Relaxed point defects in SrAgTiTaO6 (R3)

Each is one defect in a periodic cell, named by the atoms that it adds and removes. Nearby atoms may have rearranged, and its site needn't be the most stable one. Unless it was free, the lattice is the bulk crystal's, which may come from another functional.

O in place of one Ti atom (Ag6O37Sr6Ta6Ti5, charge +2, atomic moments summing to 1.9 μB), loosely relaxed in r2SCAN:
60
Lattice="8.3213 1.6014 4.5427 5.5475 -6.4057 -4.5427 -2.7738 8.0072 -4.5427" pbc="T T T"
O 4.666 1.802 -7.758
Ta 5.712 0.03 -6.716
O 3.817 -0.528 -6.035
Sr 2.743 1.715 -5.769
O 6.668 -1.125 -5.612
O 4.068 3.872 -5.631
Sr 5.463 -3.399 -5.507
O 5.794 1.539 -5.546
O 1.296 4.182 -5.489
Ti 5.582 3.244 -4.57
O -0.459 5.049 -3.577
Ag 11.461 0.859 -3.472
Ag 8.7 4.204 -3.461
Ag 8.582 -4.399 -3.389
O 6.99 -2.674 -3.409
O 9.626 -2.397 -3.424
O 4.255 -2.064 -3.446
O 8.003 -0.083 -3.367
O 2.445 -0.026 -3.365
Ag 5.498 -0.03 -3.412
O 4.28 2.126 -3.414
O 7.131 2.658 -3.405
Ag 2.718 4.712 -3.398
O 5.244 4.688 -3.353
O 5.047 -4.675 -3.26
O 1.348 2.538 -3.263
O 1.623 6.929 -3.285
O 9.854 1.998 -3.242
Ta 2.803 1.62 -2.34
Ta 5.544 6.33 -2.327
Ta 5.541 -3.165 -2.232
Ta 11.128 -3.139 -2.225
Ta 8.26 1.472 -2.189
Sr 2.791 -1.664 -1.27
O 11.179 -1.496 -1.196
O 2.924 3.2 -1.165
O 8.524 3.216 -1.153
O 6.866 5.288 -1.2
O 3.943 5.661 -1.173
O 9.544 -3.819 -1.088
Sr 8.265 -1.636 -1.122
O 5.67 -1.543 -1.084
O 6.733 0.981 -1.079
Sr 5.51 3.197 -1.139
Sr 3.033 8.078 -1.053
O 12.263 -4.045 -1.026
O 4.013 0.625 -1.045
O 9.443 0.572 -0.961
O 1.338 1.023 -0.853
O 5.664 7.613 -0.903
Ti 2.77 4.802 -0.056
Ti 8.261 4.8 -0.079
O 1.333 -0.099 -0.006
Ti 5.472 0.017 0.01
Ti 10.987 -0.036 0.03
O 6.976 3.826 1.117
O 9.855 -1.059 1.162
O 7.122 -0.553 1.168
O 5.29 1.559 1.231
Ag 8.227 1.644 1.266

O in place of one Ti atom (Ag6O37Sr6Ta6Ti5, charge +4), loosely relaxed in r2SCAN:
60
Lattice="8.3213 1.6014 4.5427 5.5475 -6.4057 -4.5427 -2.7738 8.0072 -4.5427" pbc="T T T"
Ta 5.722 -0.042 -6.653
O 3.831 -0.544 -6.04
O 5.683 1.572 -5.66
Sr 2.749 1.658 -5.687
O 4 3.884 -5.561
Sr 5.552 -3.503 -5.499
O 6.649 -1.122 -5.5
O 1.224 4.328 -5.458
Ti 5.56 3.274 -4.612
O 4.317 -2.138 -3.502
O 2.704 0.002 -3.479
O 1.449 2.502 -3.452
O 7.223 2.618 -3.521
O -0.446 4.987 -3.522
O 7.011 -2.865 -3.39
Ag 5.525 -0.002 -3.351
Ag 11.504 0.833 -3.448
O 4.386 2.196 -3.368
Ag 8.724 4.033 -3.381
Ag 2.783 4.759 -3.388
O 7.997 -0.185 -3.269
O 5.356 4.718 -3.347
O 1.566 6.9 -3.306
O 9.872 1.861 -3.247
O 4.927 -4.74 -3.082
Ta 2.871 1.646 -2.392
Ta 5.605 6.346 -2.292
Ta 5.478 -3.141 -2.175
Ta 11.12 -3.114 -2.19
Ta 8.284 1.41 -2.17
O 1.245 0.615 -1.398
O 8.529 3.344 -1.391
O 11.121 -1.448 -1.269
Sr 2.737 -1.511 -1.164
O 2.774 3.155 -1.166
O 9.494 -3.789 -1.13
O 5.675 -1.491 -1.125
Sr 5.521 3.207 -1.139
O 6.81 5.302 -1.085
O 3.941 5.616 -1.133
Sr 3.051 8.068 -1.064
Sr 8.255 -1.643 -1.047
O 4.04 0.705 -1.031
O 6.752 1.03 -1.028
O 9.429 0.649 -0.861
O 5.698 7.647 -0.856
O 12.136 -3.965 -0.809
Ti 5.478 0.023 0.035
O 0.921 0.503 0.048
Ti 2.769 4.785 -0.033
Ti 8.281 4.875 -0.049
Ti 11.048 -0.02 0.059
O 2.025 0.269 0.848
Ag 3.055 2.039 1.115
O 4.086 3.897 1.078
O 9.891 -0.995 1.232
O 7.102 -0.588 1.201
Ag 8.178 1.591 1.241
O 7.049 3.715 1.174
O 5.237 1.511 1.31

O in place of one Ti atom (Ag6O37Sr6Ta6Ti5, charge -2), loosely relaxed in r2SCAN:
60
Lattice="8.3213 1.6014 4.5427 5.5475 -6.4057 -4.5427 -2.7738 8.0072 -4.5427" pbc="T T T"
O 4.479 1.475 -7.72
Sr 2.699 1.685 -5.961
O 4.16 3.828 -5.746
O 3.988 -0.508 -5.641
O 5.89 1.549 -5.572
Sr 5.5 -3.422 -5.479
O 1.394 4.158 -5.395
Ti 5.567 3.186 -4.592
O 4.136 2.132 -3.552
Ag 8.347 4.686 -3.451
O -0.382 4.952 -3.473
O 6.965 -2.572 -3.415
Ag 5.539 -0.016 -3.386
O 7.975 -0.007 -3.414
O 5.184 4.649 -3.396
Ag 2.746 4.759 -3.39
O 1.522 6.982 -3.369
O 5.009 -4.642 -3.274
Ag 8.476 -4.556 -3.271
O 9.659 -2.16 -3.324
O 4.186 -2.072 -3.302
O 9.747 2.108 -3.29
O 6.944 2.619 -3.269
O 2.334 -0.063 -3.25
O 1.255 2.513 -3.133
Ta 5.58 6.352 -2.362
Ta 5.53 -3.172 -2.259
Ta 11.124 -3.146 -2.261
Ta 2.807 1.604 -2.323
Ta 8.284 1.601 -2.241
Ta 0.105 6.353 -2.188
O 6.99 5.334 -1.32
Sr 2.744 -1.69 -1.171
Sr 8.272 -1.583 -1.154
O 4.105 0.587 -1.203
O 5.729 -1.576 -1.057
O 11.319 -1.513 -1.147
O 9.555 0.586 -1.052
O 3.018 3.181 -1.139
Sr 5.555 3.199 -1.126
O 1.222 5.258 -1.147
O 4.015 5.675 -1.135
O 5.71 7.707 -1.124
O 9.689 -3.816 -1.002
O 6.81 0.936 -1.024
O 8.522 3.163 -0.993
Sr 3.163 8.161 -1.013
O 1.551 1.151 -0.594
O 1.166 -0.109 -0.021
Ti 5.503 0.008 0.023
Ti 11.065 0.048 -0.025
Ti 2.809 4.814 -0.004
Ti 8.283 4.8 0.006
O 9.796 -1.102 1.013
O 6.814 4.026 0.978
O 7.023 -0.633 1.144
O 5.259 1.644 1.12
Ag 5.545 6.582 1.07
Ag 8.273 1.573 1.29
O 6.981 2.374 3.121

O in place of one Ti atom (Ag6O37Sr6Ta6Ti5, charge -4), loosely relaxed in r2SCAN:
60
Lattice="8.3213 1.6014 4.5427 5.5475 -6.4057 -4.5427 -2.7738 8.0072 -4.5427" pbc="T T T"
O 4.493 1.043 -7.737
Ta 5.629 -0.033 -6.706
Sr 2.76 1.562 -6.056
O 4.039 -0.534 -5.564
Sr 5.443 -3.605 -5.493
O 6.716 -1.272 -5.548
O 6 1.539 -5.508
O 3.943 3.706 -5.529
O 1.181 4.374 -5.522
Ti 5.581 3.22 -4.621
Ti -0.025 3.303 -4.56
Ti 2.798 -1.569 -4.535
O 4.31 -2.142 -3.393
O 9.781 -2.07 -3.41
Ag 5.587 -0.053 -3.364
O 7.998 -0.01 -3.371
Ag 11.095 0.044 -3.351
O 1.535 2.632 -3.358
O 7.089 2.708 -3.359
O 5.316 4.713 -3.402
Ag 2.78 4.773 -3.38
Ag 8.345 4.831 -3.354
Ag 8.281 -4.83 -3.312
O 7.095 -2.66 -3.256
O 2.596 -0.01 -3.296
O 9.807 2.036 -3.272
O 4.433 2.153 -3.347
O -0.304 4.786 -3.337
O 1.633 6.907 -3.289
O 5.181 -4.71 -3.216
Ta 2.866 1.663 -2.404
Ta 8.306 1.645 -2.265
Ta 5.545 6.371 -2.308
Ta 5.515 -3.179 -2.219
O 0.5 0.452 -1.433
O 9.342 -3.743 -1.27
O 3.873 5.662 -1.271
Sr 8.33 -1.491 -1.182
O 11.196 -1.423 -1.191
Sr 5.575 3.167 -1.153
O 6.85 5.262 -1.153
O 4.167 0.582 -1.102
O 3.128 3.143 -1.059
O 8.56 3.245 -1.071
O 5.855 -1.584 -1.012
O 6.827 0.979 -1.029
Sr 3.129 8.13 -0.977
O 11.942 -3.923 -0.886
Sr 2.375 -1.325 -0.932
O 9.557 0.684 -0.942
O 1.69 1.132 -0.856
O 5.619 7.553 -0.893
Ti 5.503 -0.032 0.017
Ti 2.762 4.753 -0.048
Ag 8.301 1.607 0.993
O 9.869 -1.014 1.22
O 7.119 -0.558 1.165
O 5.302 1.592 1.203
O 7.019 3.814 1.174
Ta 5.497 3.225 2.231

O in place of one Ti atom (Ag6O37Sr6Ta6Ti5, charge +3, atomic moments summing to 0.9 μB), loosely relaxed in r2SCAN:
60
Lattice="8.3213 1.6014 4.5427 5.5475 -6.4057 -4.5427 -2.7738 8.0072 -4.5427" pbc="T T T"
Ta 5.72 -0.069 -6.64
O 3.824 -0.563 -6.028
Sr 2.755 1.669 -5.693
O 5.641 1.538 -5.618
O 3.998 3.876 -5.56
Sr 5.544 -3.519 -5.472
O 6.655 -1.161 -5.527
O 1.23 4.328 -5.45
Ti 5.564 3.27 -4.63
O -0.89 8.09 -3.745
O 4.286 -2.1 -3.456
O 2.689 0.036 -3.494
O 7.241 2.645 -3.543
O -0.435 4.99 -3.526
Ag 5.511 0.008 -3.358
Ag 11.498 0.817 -3.434
O 1.473 2.546 -3.418
Ag 8.742 4.052 -3.373
O 5.41 4.725 -3.395
Ag 2.762 4.767 -3.385
O 7.001 -2.718 -3.328
O 8.006 -0.127 -3.332
O 4.387 2.243 -3.319
O 1.556 6.961 -3.262
O 9.882 1.889 -3.232
O 4.947 -4.694 -3.095
Ta 2.871 1.643 -2.375
Ta 5.582 6.332 -2.297
Ta 5.503 -3.098 -2.176
Ta 11.113 -3.11 -2.242
Ta 8.276 1.416 -2.187
O 1.215 0.57 -1.423
O 8.536 3.339 -1.371
O 9.469 -3.826 -1.218
Sr 2.739 -1.531 -1.17
O 11.142 -1.47 -1.204
O 3.912 5.58 -1.228
Sr 8.27 -1.636 -1.081
O 5.675 -1.497 -1.067
O 6.731 1.027 -1.087
O 2.749 3.087 -1.061
Sr 5.51 3.209 -1.118
O 6.81 5.293 -1.092
Sr 3.062 8.07 -1.07
O 4.029 0.693 -1.001
O 9.415 0.638 -0.879
O 12.104 -3.951 -0.796
O 5.673 7.613 -0.847
Ti 8.284 4.875 -0.053
O 0.825 0.431 -0.009
Ti 2.81 4.749 0.003
Ti 11.042 -0.04 0.057
Ti 5.488 0.053 0.073
O 4.192 4.057 1.067
O 9.881 -0.975 1.25
O 7.118 -0.603 1.173
Ag 8.258 1.606 1.164
Ag 2.987 1.872 1.157
O 7.098 3.768 1.207
O 5.416 1.55 1.286

O in place of one Ti atom (Ag6O37Sr6Ta6Ti5, charge +1, atomic moments summing to 0.9 μB), loosely relaxed in r2SCAN:
60
Lattice="8.3213 1.6014 4.5427 5.5475 -6.4057 -4.5427 -2.7738 8.0072 -4.5427" pbc="T T T"
O 4.58 1.591 -7.764
O 3.817 -0.591 -5.997
Sr 2.77 1.698 -5.798
O 6.674 -1.16 -5.627
O 4.043 3.853 -5.613
Sr 5.457 -3.419 -5.511
O 5.744 1.5 -5.513
O 1.275 4.205 -5.51
Ti 5.582 3.238 -4.601
O -0.453 5.024 -3.568
Ag 8.73 4.228 -3.481
Ag 8.468 -4.509 -3.38
O 9.77 -2.126 -3.422
O 4.254 -2.038 -3.41
O 2.447 0.007 -3.373
Ag 5.491 -0.021 -3.427
O 8.001 -0.01 -3.435
Ag 11.44 0.797 -3.432
O 4.295 2.18 -3.363
O 7.156 2.692 -3.433
Ag 2.713 4.728 -3.396
O 5.312 4.718 -3.42
O 5.083 -4.647 -3.268
O 7.013 -2.565 -3.334
O 9.878 2.014 -3.219
O 1.397 2.598 -3.244
O 1.64 6.975 -3.239
Ta 2.807 1.625 -2.327
Ta 5.518 6.325 -2.327
Ta 5.55 -3.132 -2.226
Ta 8.262 1.473 -2.207
Ta 0.162 6.408 -2.18
O 3.879 5.618 -1.303
O 9.5 -3.85 -1.2
Sr 2.751 -1.637 -1.242
Sr 5.509 3.19 -1.153
O 6.855 5.271 -1.196
Sr 8.279 -1.634 -1.135
O 11.18 -1.54 -1.109
O 4.04 0.579 -1.072
O 6.734 0.976 -1.12
O 8.54 3.216 -1.143
Sr 3.025 8.068 -1.058
O 12.218 -4.035 -1.028
O 5.697 -1.564 -1.015
O 9.444 0.56 -0.976
O 2.952 3.133 -1.042
O 5.601 7.535 -0.853
O 1.362 1.011 -0.833
Ti 8.261 4.801 -0.089
O 1.146 -0.142 -0.045
Ti 10.995 -0.059 0.026
Ti 5.474 0.032 0.017
Ti 2.815 4.776 -0.02
O 9.85 -1.014 1.213
O 7.143 -0.514 1.169
O 5.357 1.625 1.155
Ag 8.268 1.651 1.22
O 7.036 3.848 1.161
Ta 5.545 3.266 2.248

O in place of one Ti atom (Ag6O37Sr6Ta6Ti5, charge -1, atomic moments summing to 0.9 μB), loosely relaxed in r2SCAN:
60
Lattice="8.3213 1.6014 4.5427 5.5475 -6.4057 -4.5427 -2.7738 8.0072 -4.5427" pbc="T T T"
O 4.477 1.513 -7.702
Ta 5.675 -0.032 -6.719
Sr 2.687 1.72 -5.899
O 3.931 -0.534 -5.765
O 4.175 3.843 -5.75
O 5.886 1.524 -5.553
Sr 5.5 -3.433 -5.488
O 1.39 4.155 -5.405
Ti 5.556 3.193 -4.596
O 4.128 2.14 -3.577
Ag 11.305 0.682 -3.463
O -0.431 4.972 -3.515
O 6.95 -2.565 -3.426
Ag 5.517 -0.027 -3.414
O 7.976 -0.004 -3.424
Ag 8.394 4.571 -3.448
Ag 2.715 4.741 -3.393
O 5.183 4.659 -3.394
O 1.508 6.981 -3.383
O 5.009 -4.64 -3.275
Ag 8.482 -4.537 -3.273
O 9.635 -2.209 -3.316
O 4.196 -2.054 -3.327
O 2.34 -0.06 -3.276
O 9.741 2.112 -3.306
O 6.938 2.609 -3.253
O 1.254 2.511 -3.158
Ta 5.556 6.312 -2.355
Ta 5.525 -3.161 -2.266
Ta 2.806 1.614 -2.336
Ta 8.241 1.565 -2.214
O 6.983 5.315 -1.342
Sr 2.768 -1.687 -1.2
Sr 8.272 -1.605 -1.153
O 4.141 0.601 -1.23
O 3.004 3.183 -1.163
O 1.215 5.252 -1.157
O 11.302 -1.55 -1.114
O 9.568 0.564 -1.1
Sr 5.538 3.185 -1.107
O 4.017 5.652 -1.13
O 9.703 -3.853 -0.989
O 5.729 -1.581 -1.042
O 6.84 0.913 -1.003
O 8.515 3.154 -1.005
O 5.693 7.653 -1.022
Sr 3.103 8.136 -1.034
O 1.585 1.155 -0.593
O 1.194 -0.101 -0.009
Ti 5.492 0.009 0.02
Ti 11.037 0.01 -0.029
Ti 2.817 4.806 0.009
Ti 8.267 4.778 -0.012
O 9.769 -1.066 1.038
O 6.812 4.028 0.983
O 5.261 1.631 1.114
O 7.021 -0.622 1.195
Ag 8.333 1.517 1.43
Ta 5.584 3.256 2.275
O 6.978 2.342 3.112

O in place of one Ti atom (Ag6O37Sr6Ta6Ti5, charge -3, atomic moments summing to 0.9 μB), loosely relaxed in r2SCAN:
60
Lattice="8.3213 1.6014 4.5427 5.5475 -6.4057 -4.5427 -2.7738 8.0072 -4.5427" pbc="T T T"
O 4.539 1.054 -7.784
Ta 5.634 -0.028 -6.706
Sr 2.782 1.576 -6.079
O 4.04 -0.538 -5.577
Sr 5.463 -3.487 -5.54
O 6.745 -1.232 -5.538
O 5.966 1.547 -5.507
O 3.947 3.715 -5.529
O 1.209 4.349 -5.518
Ti 5.581 3.239 -4.626
Ti 0.001 3.279 -4.551
Ti 2.789 -1.554 -4.537
Ag 8.211 -4.829 -3.378
O 4.313 -2.098 -3.358
O 9.808 -2.063 -3.404
Ag 5.591 -0.032 -3.361
O 7.998 0 -3.366
O 5.32 4.737 -3.416
Ag 2.801 4.768 -3.374
Ag 8.364 4.831 -3.351
O 5.218 -4.669 -3.261
O 2.543 0.003 -3.3
Ag 11.109 0.044 -3.346
O 9.799 2.05 -3.28
O 4.429 2.16 -3.335
O 1.541 2.631 -3.323
O 7.081 2.715 -3.347
O -0.288 4.772 -3.324
O 1.662 6.901 -3.266
O 7.111 -2.647 -3.247
Ta 2.894 1.657 -2.39
Ta 11.047 -3.189 -2.276
Ta 8.305 1.65 -2.279
Ta 5.567 6.378 -2.282
Ta 5.524 -3.163 -2.217
O 9.352 -3.739 -1.268
O 3.915 5.616 -1.252
O 11.22 -1.44 -1.163
Sr 8.322 -1.493 -1.15
O 4.107 0.575 -1.056
Sr 5.55 3.193 -1.12
O 8.601 3.238 -1.057
O 6.874 5.259 -1.143
O 5.852 -1.555 -1.002
Sr 2.49 -1.434 -0.979
O 1.496 0.988 -0.984
O 6.831 1.016 -0.985
O 3.038 3.077 -0.992
Sr 3.106 8.099 -1.005
O 11.955 -3.957 -0.864
O 9.563 0.671 -0.95
O 5.664 7.568 -0.871
Ti 5.497 -0.028 0.044
Ti 2.769 4.761 -0.013
Ag 8.203 1.642 0.896
O 9.884 -1.005 1.237
O 7.141 -0.509 1.208
O 5.285 1.592 1.221
O 7.054 3.755 1.189
O 8.689 2.002 2.936

O in place of one Ta atom (Ag6O37Sr6Ta5Ti6, charge +1), loosely relaxed in r2SCAN:
60
Lattice="8.3213 1.6014 4.5427 5.5475 -6.4057 -4.5427 -2.7738 8.0072 -4.5427" pbc="T T T"
O 4.2 1.083 -7.762
Ta 5.519 0.041 -6.717
O 1.207 4.084 -5.928
O 4.142 3.835 -5.797
O 5.904 1.697 -5.686
Sr 2.695 1.708 -5.504
O 4.142 -0.367 -5.249
Ti 5.586 3.185 -4.596
Ti 8.286 -1.567 -4.501
Ti 0.037 3.174 -4.54
Ti 11.015 3.122 -4.427
O 5.476 -4.6 -3.625
O 1.552 3.034 -3.588
O 8.396 0.168 -3.506
O 4.419 2.151 -3.532
O 5.315 4.798 -3.475
Ag 11.115 0.043 -3.365
O 1.417 7.193 -3.382
Ag 4.572 0.166 -3.264
O 7.068 2.638 -3.326
Ag 2.839 4.763 -3.345
Ag 8.333 4.756 -3.333
O -0.355 4.923 -3.348
O 6.935 -2.177 -3.237
O 9.92 -2.069 -3.235
O 9.835 2.464 -3.222
O 4.17 -1.825 -3.105
O 1.533 -0.123 -3.121
Ta 5.595 -3.216 -2.315
O 1.881 0.941 -2.319
Ta 11.152 -3.12 -2.235
Ta 8.273 1.594 -2.243
Ta 5.569 6.306 -2.199
O 4.345 0.496 -1.286
Sr 0.438 3.033 -1.309
Sr 5.26 3.025 -1.286
O 6.95 0.715 -1.179
O 1.344 5.465 -1.171
O 4.042 5.615 -1.239
O 9.785 -3.798 -1.067
Sr 8.293 -1.627 -1.111
O 9.79 0.578 -1.136
O 6.814 5.384 -1.107
Sr 2.827 7.987 -1.12
Sr 2.731 -1.651 -1.005
O 11.627 -1.579 -1.024
O 5.668 7.896 -0.958
O 1.585 0.677 -0.949
O 8.485 3.1 -0.934
O 5.736 -1.823 -0.796
O 2.902 3.171 -0.609
Ti 5.566 -0.18 -0.028
Ti 11.068 -0.184 -0.035
Ag 3.082 1.445 0.824
O 9.873 -1.094 1.105
Ag 7.779 1.592 1.1
O 5.535 1.697 1.058
O 7.126 -0.525 1.2
O 7.234 3.835 1.277
O 6.971 2.197 3.423

O in place of one Ta atom (Ag6O37Sr6Ta5Ti6, charge +3), loosely relaxed in r2SCAN:
60
Lattice="8.3213 1.6014 4.5427 5.5475 -6.4057 -4.5427 -2.7738 8.0072 -4.5427" pbc="T T T"
O 4.201 1.005 -7.809
Ta 5.561 0.019 -6.755
O 5.833 1.84 -5.847
O 1.157 4.224 -5.839
Sr 2.72 1.631 -5.597
Sr 8.338 1.605 -5.631
O 6.837 -0.801 -5.536
O 3.887 3.893 -5.394
O 4.155 -0.373 -5.233
Ti 5.684 3.11 -4.569
Ti 8.291 -1.529 -4.517
Ti 11.024 3.114 -4.398
O 1.565 2.992 -3.605
O 4.488 2.055 -3.521
O 5.392 -4.751 -3.407
O 7.107 -2.631 -3.373
O 7.126 2.606 -3.432
O 1.482 7.049 -3.389
O 8.248 -0.012 -3.314
O 9.849 2.224 -3.343
Ag 3.198 4.044 -3.33
O 5.141 4.727 -3.257
Ag 8.33 4.775 -3.348
O -0.334 4.858 -3.27
O 4.231 -1.899 -3.171
Ag 4.609 0.115 -3.244
O 1.498 -0.073 -3.025
Ta 5.533 -3.205 -2.264
O 1.924 0.977 -2.278
Ta 11.124 -3.161 -2.22
Ta 8.304 1.562 -2.203
Ta 5.545 6.406 -2.141
Sr 0.345 3.118 -1.285
O 2.958 3.54 -1.326
O 11.53 -1.486 -1.188
O 4.324 0.524 -1.236
Sr 5.421 3.03 -1.182
O 9.68 -3.683 -1.059
Sr 8.29 -1.589 -1.118
O 9.748 0.675 -1.054
O 6.919 0.9 -1.096
O 8.506 3.226 -1.096
O 6.803 5.441 -1.055
O 4.063 5.906 -1.062
O 5.753 8.035 -1.075
O 12.438 -4.124 -1.037
O 5.832 -1.668 -1.016
Sr 2.742 -1.564 -0.996
O 1.536 0.875 -0.893
Ti 8.336 4.809 -0.064
Ti 5.553 -0.178 -0.01
Ti 11.064 -0.179 -0.043
Ag 3.036 1.655 0.754
O 9.892 -1.136 1.081
O 7.201 -0.514 1.131
O 4.356 4.145 1.098
Ag 5.577 6.359 1.142
O 5.509 1.604 1.172
Ag 7.754 1.598 1.164
O 7.254 3.735 1.221

O in place of one Ta atom (Ag6O37Sr6Ta5Ti6, charge -1), loosely relaxed in r2SCAN:
60
Lattice="8.3213 1.6014 4.5427 5.5475 -6.4057 -4.5427 -2.7738 8.0072 -4.5427" pbc="T T T"
Ta 5.545 0.033 -6.722
O 1.258 3.987 -6.025
O 3.977 -0.513 -5.68
Sr 8.325 1.606 -5.673
O 5.694 1.709 -5.738
O 4.049 3.941 -5.575
O 6.745 -0.904 -5.523
Sr 2.764 1.737 -5.299
Ti 2.816 -1.659 -4.53
Ti 11.032 3.105 -4.465
Ti 5.597 3.164 -4.473
Ti 8.282 -1.51 -4.397
O 5.928 -4.576 -3.662
O 2.1 0.069 -3.594
O 8.464 0.211 -3.576
O -1.031 7.567 -3.645
O 7.223 2.627 -3.483
O 1.468 2.945 -3.543
O 9.875 -2.163 -3.373
O 4.298 -2.008 -3.362
O 4.498 2.255 -3.386
O 5.48 4.821 -3.42
Ag 8.39 4.797 -3.389
O -0.239 4.946 -3.431
Ag 11.126 0.008 -3.323
O 1.647 7.011 -3.176
O 7.102 -2.167 -3.105
Ag 5.107 0.142 -3.076
O 10.023 2.522 -3.058
Ag 2.863 4.411 -2.919
Ta 5.618 -3.195 -2.232
Ta 11.079 -3.2 -2.226
O 2.264 0.443 -2.207
Ta 8.333 1.601 -2.189
Ta 5.577 6.347 -2.221
O 0.911 0.698 -1.69
O 6.814 0.797 -1.301
Sr 0.176 3.135 -1.301
O 3.962 5.559 -1.311
O 9.626 -3.796 -1.167
Sr 2.847 -1.731 -1.06
O 9.621 0.543 -1.135
Sr 5.295 3.038 -1.12
O 5.536 -1.671 -0.96
Sr 8.31 -1.622 -0.988
O 11.339 -1.584 -1.002
O 8.366 3.127 -0.964
O 6.8 5.453 -1.042
O 12.385 -4.102 -0.889
O 5.497 7.864 -0.865
O 2.749 3.184 -0.787
O 4.121 0.756 -0.684
Ti 5.529 -0.13 0.139
Ti 8.275 4.751 0.06
Ag 2.48 1.481 0.338
Ag 8.068 1.549 0.994
O 7.137 -0.617 1.14
O 5.608 1.621 1.237
O 9.881 -0.941 1.29
O 7.083 3.966 1.286

O in place of one Ta atom (Ag6O37Sr6Ta5Ti6, charge -3), loosely relaxed in r2SCAN:
60
Lattice="8.3213 1.6014 4.5427 5.5475 -6.4057 -4.5427 -2.7738 8.0072 -4.5427" pbc="T T T"
Ti 2.762 1.548 -8.973
Ta 5.529 0.031 -6.737
O 1.218 4.061 -5.929
O 5.83 1.714 -5.753
O 4.088 3.824 -5.742
O 6.765 -0.928 -5.592
O 4.015 -0.469 -5.6
Sr 2.727 1.711 -5.283
Ti 2.82 -1.671 -4.526
Ti 8.331 -1.596 -4.476
Ti 5.555 3.194 -4.529
O 5.591 -4.589 -3.659
O 2.098 0.061 -3.527
O 8.339 0.225 -3.546
O 4.472 2.222 -3.495
O 1.465 2.968 -3.515
O 5.325 4.843 -3.465
O -1.141 7.56 -3.527
O 7.163 2.684 -3.391
Ag 8.351 4.801 -3.375
O -0.316 4.946 -3.444
O 9.863 -2.082 -3.276
O 4.25 -1.957 -3.266
Ag 11.102 0.007 -3.346
Ag 2.837 4.702 -3.291
O 1.583 6.995 -3.257
O 7.008 -2.18 -3.165
Ag 5.407 0.114 -3.247
O 9.984 2.472 -3.12
Ta 5.572 -3.197 -2.288
Ta 11.124 -3.2 -2.219
O 2.277 0.538 -2.161
Ta 8.339 1.614 -2.218
Ta 5.572 6.351 -2.209
O 0.939 0.733 -1.622
Sr 0.304 3.11 -1.306
O 6.912 0.805 -1.199
Sr 5.202 2.966 -1.243
O 3.991 5.624 -1.237
O 9.649 -3.719 -1.096
O 9.685 0.541 -1.145
O 6.768 5.326 -1.102
Sr 2.811 7.971 -1.149
O 12.36 -4.209 -0.991
Sr 2.855 -1.622 -1.044
Sr 8.289 -1.592 -1.049
O 11.466 -1.577 -0.981
O 5.685 -1.775 -0.873
O 4.286 0.588 -0.948
O 8.47 3.131 -0.949
O 5.637 7.861 -0.88
O 2.79 3.21 -0.723
Ti 8.301 4.768 0.043
Ti 5.524 -0.119 0.062
Ag 2.823 1.585 0.918
Ag 8.067 1.568 1.03
O 9.88 -1.006 1.24
O 7.134 -0.554 1.229
O 5.426 1.657 1.189
O 7.097 3.923 1.279

O in place of one Ta atom (Ag6O37Sr6Ta5Ti6, charge -5), loosely relaxed in r2SCAN:
60
Lattice="8.3213 1.6014 4.5427 5.5475 -6.4057 -4.5427 -2.7738 8.0072 -4.5427" pbc="T T T"
O 3.999 1.02 -7.572
Ta 5.492 0.086 -6.826
O 4.051 3.711 -5.757
O 1.209 4.217 -5.77
O 5.882 1.692 -5.725
O 4.237 -0.641 -5.491
Sr 2.808 1.566 -5.162
Ti 5.564 -6.366 -4.511
Ti 2.837 -1.589 -4.515
Ti 0.014 3.205 -4.509
Ti 5.543 3.222 -4.508
O 5.288 -4.718 -3.559
O 9.77 2.169 -3.552
O 2.415 -0.203 -3.478
O 4.463 2.239 -3.501
O 1.422 2.89 -3.468
O -0.363 4.902 -3.457
O 5.186 4.852 -3.461
O 1.36 7.095 -3.529
Ag 8.409 -4.638 -3.386
Ag 5.521 0.069 -3.355
O 7.957 0.09 -3.383
Ag 8.354 4.805 -3.409
O 7.02 -2.477 -3.338
O 4.292 -2.149 -3.325
O 9.824 -2.075 -3.292
O 7.083 2.729 -3.319
Ag 2.812 4.678 -3.278
Ta 8.393 1.647 -2.268
Ta 5.553 -3.222 -2.233
Ta 11.147 -3.187 -2.223
Ta 5.612 6.4 -2.229
O 0.753 1 -1.503
Sr 2.921 -1.401 -1.296
O 4.481 0.555 -1.275
O 9.798 0.564 -1.326
Sr 5.31 2.993 -1.256
Sr 0.229 3.323 -1.189
O 6.789 5.245 -1.227
O 1.389 5.549 -1.219
O 12.251 -4.331 -1.12
O 9.589 -3.694 -1.125
O 11.526 -1.647 -1.112
Sr 8.329 -1.532 -1.133
O 8.693 3.211 -1.113
Sr 2.778 7.938 -1.124
O 5.942 7.954 -1.072
O 5.835 -1.728 -0.965
O 4.125 5.827 -1.025
O 7.073 0.969 -0.948
O 2.914 3.334 -0.943
O 1.797 0.647 -0.548
Ti 5.547 0.008 0.013
Ti 2.82 4.815 0.009
O 9.819 -1.117 1.033
O 5.263 1.634 1.109
Ag 8.364 1.553 1.061
O 7.07 3.773 1.104
Ag 5.575 6.416 1.131
O 7.029 -0.571 1.298
